Relaxed crystal structures

NiMn2O6 (P-31m), relaxed in r2SCAN+U:
{"group": "P-31m", "cell": {"a": 4.913, "c": 4.681}, "sites": [["Ni", "1a", 0, 0, 0], ["Mn", "2c", "1/3", "2/3", 0], ["O", "6k", 0.3287, 0, 0.2025]]}

CaNiTeO6 (P312), relaxed in r2SCAN+U:
{"group": "P312", "cell": {"a": 4.979, "c": 5.096}, "sites": [["Ca", "1a", 0, 0, 0], ["Ni", "1d", "1/3", "2/3", 0.5], ["Te", "1f", "2/3", "1/3", 0.5], ["O", "6l", 0.3671, -0.0082, 0.2919]]}

MgNiTeO6 (P-31c), relaxed in r2SCAN+U:
{"group": "P-31c", "cell": {"a": 4.905, "c": 9.097}, "sites": [["Mg", "2b", 0, 0, 0], ["Ni", "2c", "1/3", "2/3", 0.25], ["Te", "2d", "2/3", "1/3", 0.25], ["O", "12i", 0.3524, -0.0092, 0.1354]]}

CdNiTeO6 (P-31c), relaxed in r2SCAN+U:
{"group": "P-31c", "cell": {"a": 4.985, "c": 9.746}, "sites": [["Cd", "2b", 0, 0, 0], ["Ni", "2c", "1/3", "2/3", 0.25], ["Te", "2d", "2/3", "1/3", 0.25], ["O", "12i", 0.365, -0.0092, 0.142]]}

CdNiTeO6 (R3), relaxed in r2SCAN+U:
{"group": "R3", "cell": {"a": 4.998, "c": 15.492}, "sites": [["Cd", "3a", 0, 0, 0.365], ["Ni", "3a", 0, 0, 0.176], ["Te", "3a", 0, 0, 0.8491], ["O", "9b", 0.3158, 0.0293, 0.247], ["O", "9b", 0.6637, 0.9548, 0.7764]]}

NiScAsO6 (P312), relaxed in r2SCAN+U:
{"group": "P312", "cell": {"a": 4.768, "c": 4.579}, "sites": [["Sc", "1a", 0, 0, 0], ["Ni", "1d", "1/3", "2/3", 0.5], ["As", "1f", "2/3", "1/3", 0.5], ["O", "6l", 0.3627, 0.0051, 0.2777]]}

LiNiScAsO6 (R3), relaxed in r2SCAN+U:
{"group": "R3", "cell": {"a": 4.947, "c": 13.918}, "sites": [["Sc", "3a", 0, 0, 0.36], ["Li", "3a", 0, 0, 0.6297], ["Ni", "3a", 0, 0, 0.1636], ["As", "3a", 0, 0, 0.8453], ["O", "9b", 0.3351, 0.0423, 0.2481], ["O", "9b", 0.6974, 0.9896, 0.764]]}

MgNiO3 (C2/m), relaxed in r2SCAN+U:
{"group": "C2/m", "cell": {"a": 4.757, "b": 8.747, "c": 4.823, "beta": 106.89}, "sites": [["Ni", "4g", 0, 0.1609, 0], ["Mg", "4h", 0, 0.6498, 0.5], ["O", "4i", 0.2141, 0, 0.2309], ["O", "8j", 0.2458, 0.3071, 0.2269]]}

SrNiTeO6 (R3), relaxed in r2SCAN+U:
{"group": "R3", "cell": {"a": 5.017, "c": 17.169}, "sites": [["Sr", "3a", 0, 0, 0.361], ["Ni", "3a", 0, 0, 0.1785], ["Te", "3a", 0, 0, 0.8492], ["O", "9b", 0.3212, 0.0328, 0.242], ["O", "9b", 0.6624, 0.9472, 0.7839]]}

PbNiTeO6 (R3), relaxed in r2SCAN+U:
{"group": "R3", "cell": {"a": 5.025, "c": 17.398}, "sites": [["Pb", "3a", 0, 0, 0.369], ["Ni", "3a", 0, 0, 0.181], ["Te", "3a", 0, 0, 0.852], ["O", "9b", 0.3206, 0.0305, 0.2427], ["O", "9b", 0.6617, 0.9486, 0.7868]]}

SrNiTeO6 (R3), relaxed in r2SCAN+U:
{"group": "R3", "cell": {"a": 5.003, "c": 17.54}, "sites": [["Sr", "3a", 0, 0, 0.361], ["Te", "3a", 0, 0, 0.1759], ["Ni", "3a", 0, 0, 0.8459], ["O", "9b", 0.3374, 0.0461, 0.2389], ["O", "9b", 0.6764, 0.9579, 0.782]]}
